Relaxed structures: CdI2 on PtS2

In the stack, the two sheets are strained by up to about 3% to share a cell.

The stack (Cd9I18Pt13S26), relaxed in r2SCAN+rVV10:
66
Lattice="12.7351 0 0 6.3675 11.0289 0 0 0 23.5224" pbc="T T F"
S 7.346 0.282 7.004
S 3.921 1.128 7.004
S 13.229 1.98 6.999
S 9.797 2.833 7
S 6.367 3.677 7.006
S 2.938 4.524 7.006
S 12.247 5.377 7.004
S 8.817 6.225 7.006
S 5.385 7.069 7.004
S 14.69 7.919 7.004
S 11.265 8.764 7.005
S 7.839 9.611 7.001
S 17.14 10.463 6.998
Pt 9.307 0.851 8.24
Pt 5.878 1.697 8.25
Pt 2.451 2.542 8.246
Pt 11.759 3.395 8.241
Pt 8.328 4.244 8.248
Pt 7.344 7.635 8.248
Pt 16.65 8.485 8.244
Pt 13.224 9.333 8.25
Pt 9.796 10.177 8.248
Pt 6.367 11.027 8.235
Pt 4.897 5.09 8.251
Pt 14.204 5.938 8.25
Pt 10.776 6.788 8.251
S 1.955 0.558 9.479
S 11.271 1.414 9.47
S 7.841 2.267 9.488
S 4.409 3.109 9.495
S 13.72 3.951 9.489
S 10.291 4.806 9.488
S 6.855 5.656 9.495
S 16.162 6.505 9.493
S 12.736 7.353 9.492
S 9.299 8.199 9.494
S 5.869 9.053 9.478
S 15.186 9.908 9.486
S 11.756 10.748 9.493
I 2.436 1.407 13.072
I 6.671 1.391 13.063
I 10.916 1.394 13.084
I 4.558 5.072 13.059
I 8.796 5.07 13.062
I 13.04 5.079 13.064
I 6.69 8.745 13.074
I 10.926 8.749 13.058
I 15.169 8.738 13.067
Cd 0.312 0.169 14.799
Cd 4.557 0.17 14.797
Cd 8.798 0.17 14.797
Cd 2.434 3.846 14.797
Cd 6.677 3.848 14.796
Cd 10.922 3.849 14.797
Cd 4.554 7.52 14.796
Cd 8.801 7.522 14.795
Cd 13.044 7.522 14.795
I 4.556 2.622 16.525
I 8.799 2.622 16.525
I 13.045 2.622 16.525
I 6.677 6.297 16.525
I 10.921 6.297 16.524
I 15.167 6.295 16.525
I 8.801 9.975 16.524
I 13.046 9.973 16.524
I 17.29 9.972 16.524
